Relaxed surfaces of NaTaB2O6 (R-3)

Miller indices refer to the conventional cell with roughly a = 4.9 Å, c = 15.3 Å. A slab's termination, or an adsorbate's site, needn't be the most stable one. Unless it was free, the lattice is the bulk crystal's, which may come from another functional.

A (0001) slab (12 B, 6 Na, 36 O and 6 Ta atoms), relaxed in r2SCAN:
60
Lattice="4.8989 0 0 0 8.4852 0 0 0 30.6314" pbc="T T F"
Na 0.007 8.481 7.942
O 3.971 1.808 8.849
O 2.055 8.378 8.837
O 1.308 2.511 8.882
B 4.881 2.834 8.895
O 3.802 6.801 8.917
B 2.466 7.069 8.929
O 4.472 4.121 8.952
O 1.535 6.084 8.958
Ta 2.435 1.454 10.056
Ta 0.013 5.621 10.082
O 3.537 0.241 11.184
O 0.872 1.042 11.189
O 2.933 2.961 11.203
B 2.459 4.254 11.23
O 3.33 5.303 11.246
O 0.455 7.194 11.246
B 4.884 8.473 11.221
O 1.107 4.468 11.255
Na 0 2.826 12.703
Na 2.448 7.073 12.683
O 1.566 0.365 14.16
O 3.799 1.173 14.159
B 2.449 1.414 14.16
O 1.983 2.703 14.158
O 4.02 4.605 14.166
O 1.351 5.421 14.167
B 0.001 5.657 14.165
O 4.428 6.944 14.17
Ta 0 0 15.316
Ta 2.449 4.243 15.316
O 0.471 1.542 16.461
B 4.898 2.828 16.466
O 3.548 3.064 16.464
O 0.879 3.88 16.465
O 2.916 5.782 16.474
B 2.45 7.072 16.471
O 1.1 7.312 16.472
O 3.333 8.12 16.472
Na 2.451 1.412 17.949
Na 0 5.659 17.929
B 0.014 0.012 19.411
O 4.444 1.291 19.385
O 1.569 3.182 19.385
O 3.792 4.017 19.377
B 2.44 4.231 19.401
O 1.966 5.525 19.428
O 4.027 7.443 19.443
O 1.362 8.245 19.447
Ta 4.886 2.864 20.55
Ta 2.464 7.031 20.575
B 2.433 1.416 21.703
O 1.096 1.684 21.715
O 3.364 2.401 21.674
O 0.427 4.364 21.679
B 0.018 5.651 21.737
O 3.591 5.974 21.75
O 2.844 0.107 21.794
O 0.928 6.677 21.782
Na 4.892 0.004 22.69

A (11-26) slab (12 B, 6 Na, 36 O and 6 Ta atoms), relaxed in r2SCAN:
60
Lattice="7.7134 0 0 -3.1114 7.8942 0 0 0 27.0295" pbc="T T F"
O 1.36 6.542 8.009
O 3.353 3.469 8.379
O 4.057 6.192 8.684
Ta 2.603 5.216 8.879
Na -1.595 5.419 9.035
B 0.766 6.961 9.12
O 0.559 4.316 9.17
O -0.459 7.468 9.334
O 1.052 2.046 9.726
B 3.458 3.144 9.721
B 0.342 3.228 9.897
O 3.77 1.917 10.24
O 1.587 6.622 10.304
O 3.112 4.216 10.537
Ta 2.133 0.876 10.751
Na 6.007 1.005 10.941
O -0.629 3.172 10.909
O -2.602 7.74 11.202
O -1.964 5.489 11.521
B 0.837 6.47 11.521
B 4.947 6.548 11.855
O 0.184 7.571 11.937
O 0.776 5.274 12.143
O 1.918 1.942 12.396
Ta -0.883 4.221 12.552
Na 2.938 4.184 12.767
O 4.003 6.432 12.842
O 5.221 3.164 12.977
O 5.755 0.889 13.369
B 0.956 1.871 13.364
B 5.007 1.999 13.666
O 0.208 2.981 13.66
O 0.742 0.706 14.053
O -1.152 5.332 14.188
Na -0.087 7.581 14.262
Ta 3.735 7.544 14.477
O 4.044 1.928 14.633
O 2.075 6.491 14.887
O 2.667 4.193 15.092
B 5.618 5.217 15.175
B 2.015 5.295 15.508
O 4.815 6.276 15.508
O 5.454 4.024 15.828
O 6.591 0.699 16.121
Na -0.044 2.865 16.089
Ta 3.829 2.994 16.279
O -0.261 7.549 16.493
O 1.264 5.142 16.725
O 2.192 1.954 16.79
B 5.62 0.642 17.132
B 2.505 0.726 17.309
O 4.911 1.824 17.304
O 3.31 4.296 17.696
B 2.085 4.803 17.91
O 2.292 7.448 17.86
Na 4.446 6.345 17.994
Ta 0.248 6.548 18.15
O -1.206 5.572 18.346
O 2.609 0.401 18.651
O 1.491 5.222 19.02

A (10-14) slab (8 B, 4 Na, 24 O and 4 Ta atoms), relaxed in r2SCAN:
40
Lattice="4.8989 0 0 0 7.7134 0 0 0 25.537" pbc="T T F"
O 4.595 6.935 7.557
O 1.037 3.415 7.754
Na 2.443 6.225 7.982
B 0.054 0.344 8.069
O 1.419 0.766 8.199
O 3.61 3.892 8.192
B 0.051 4.082 8.422
Ta 2.447 2.331 8.585
O 4.04 1.295 8.66
O 0.436 4.915 9.46
O 1.99 2.559 10.401
O 3.349 6.421 10.746
B 2.477 3.554 11.279
Ta 0.009 5.374 11.271
O 1.111 7.008 11.264
Na 4.88 1.447 11.363
O 3.82 3.683 11.387
B 2.46 7.187 11.457
O 1.586 4.318 11.948
O 2.914 0.417 12.331
O 4.434 5.675 13.206
O 0.863 1.775 13.589
B 4.889 6.619 14.08
O 3.529 2.409 14.15
Na 2.469 4.645 14.174
Ta 2.441 0.719 14.266
B 4.871 2.539 14.258
O 1.339 6.798 14.273
O 4 7.385 14.791
O 0.459 3.534 15.136
O 2.013 1.178 16.077
O 3.308 4.798 16.877
Ta 0.003 3.762 16.952
B 2.399 2.011 17.115
O 3.739 2.201 17.345
O 1.031 5.327 17.338
B 2.395 5.748 17.468
Na 0.006 7.581 17.555
O 1.413 2.678 17.783
O 2.754 6.871 17.98
